Relaxed structures: P63/mmc Mg(0001) on Pnma IrSi(010)

4 cells of Mg(0001) on 1 of IrSi(010), with [1-100] along [100]; the film is strained by +1.6% and −0.6% in the plane and −0.1% along its normal. The learned potential PET-MAD placed the film on the substrate, for up to three pairs of terminations. DFT then relaxed up to 6 Å on each side of the interface, with the rest of the substrate held and the rest of the film rigid, and the same atoms of each slab alone.

The interface (16 Ir, 20 Mg and 16 Si atoms), relaxed in r2SCAN+rVV10:
52
Lattice="5.5291 0 0 0 6.2437 0 0 0 38.4" pbc="T T F"
Si 1.036 3.378 7.361
Si 3.8 5.994 7.359
Ir 0.09 1.271 7.484
Ir 2.854 1.856 7.477
Ir 2.785 4.443 8.781
Ir 0.021 4.923 8.782
Si 1.761 0.394 8.901
Si 4.521 2.734 8.904
Si 1.008 3.557 10.53
Si 3.772 5.809 10.53
Ir 5.517 1.284 10.562
Ir 2.751 1.839 10.563
Si 1.762 0.397 12.168
Si 4.526 2.725 12.168
Ir 2.748 4.4 12.168
Ir 5.512 4.966 12.168
Ir 5.509 1.273 13.789
Ir 2.744 1.846 13.791
Si 0.978 3.527 13.805
Si 3.743 5.835 13.807
Si 1.737 0.401 15.404
Si 4.503 2.714 15.405
Ir 2.73 4.394 15.466
Ir 5.494 4.966 15.466
Ir 5.51 1.276 17.081
Ir 2.745 1.838 17.08
Si 0.993 3.499 17.061
Si 3.757 5.858 17.062
Si 1.675 0.342 18.589
Si 4.439 2.77 18.589
Ir 2.659 4.404 18.605
Ir 5.423 4.952 18.605
Mg 4.096 0.595 20.138
Mg 1.332 2.516 20.139
Mg 4.102 3.932 20.862
Mg 1.337 5.422 20.862
Mg 2.424 0.822 23.135
Mg 5.188 2.288 23.135
Mg 2.341 3.891 23.309
Mg 5.106 5.463 23.309
Mg 4.189 0.775 25.819
Mg 1.425 2.336 25.819
Mg 4.189 3.897 25.819
Mg 1.425 5.458 25.819
Mg 2.373 0.771 28.41
Mg 5.138 2.332 28.41
Mg 2.373 3.893 28.41
Mg 5.138 5.454 28.41
Mg 4.19 0.775 31.02
Mg 1.425 2.336 31.02
Mg 4.19 3.897 31.02
Mg 1.425 5.458 31.02

The slab of Pnma IrSi(010) alone (16 Ir and 16 Si atoms), relaxed in r2SCAN+rVV10:
32
Lattice="5.5291 0 0 0 6.2437 0 0 0 25.6" pbc="T T F"
Si 1.036 3.378 7.154
Si 3.8 5.994 7.152
Ir 0.09 1.271 7.277
Ir 2.854 1.856 7.27
Ir 2.785 4.443 8.574
Ir 0.021 4.923 8.575
Si 1.761 0.394 8.694
Si 4.521 2.734 8.697
Si 1.008 3.557 10.323
Si 3.772 5.809 10.324
Ir 5.517 1.284 10.355
Ir 2.751 1.839 10.357
Si 1.762 0.397 11.961
Si 4.526 2.725 11.961
Ir 2.748 4.4 11.961
Ir 5.512 4.966 11.961
Ir 5.517 1.278 13.565
Ir 2.753 1.844 13.567
Si 0.985 3.52 13.597
Si 3.749 5.846 13.597
Si 1.743 0.429 15.218
Si 4.508 2.694 15.217
Ir 2.745 4.378 15.211
Ir 5.509 4.989 15.21
Si 0.982 3.507 16.832
Si 3.747 5.86 16.832
Ir 5.498 1.314 16.977
Ir 2.733 1.81 16.977
Ir 2.657 4.396 18.268
Ir 5.422 4.972 18.267
Si 1.72 0.263 18.402
Si 4.484 2.862 18.402

The strained slab of P63/mmc Mg(0001) alone (20 Mg atoms), relaxed in r2SCAN+rVV10:
20
Lattice="5.5291 0 0 0 6.2437 0 0 0 24" pbc="T T F"
Mg 4.173 0.783 6.804
Mg 1.41 2.343 6.802
Mg 4.174 3.903 6.804
Mg 1.409 5.466 6.806
Mg 2.362 0.776 9.413
Mg 5.129 2.338 9.413
Mg 2.361 3.898 9.412
Mg 5.125 5.462 9.413
Mg 4.172 0.78 11.997
Mg 1.407 2.341 11.997
Mg 4.172 3.902 11.997
Mg 1.407 5.463 11.997
Mg 2.356 0.775 14.588
Mg 5.121 2.336 14.588
Mg 2.356 3.897 14.588
Mg 5.121 5.458 14.588
Mg 4.173 0.78 17.198
Mg 1.408 2.341 17.198
Mg 4.173 3.902 17.198
Mg 1.408 5.463 17.198
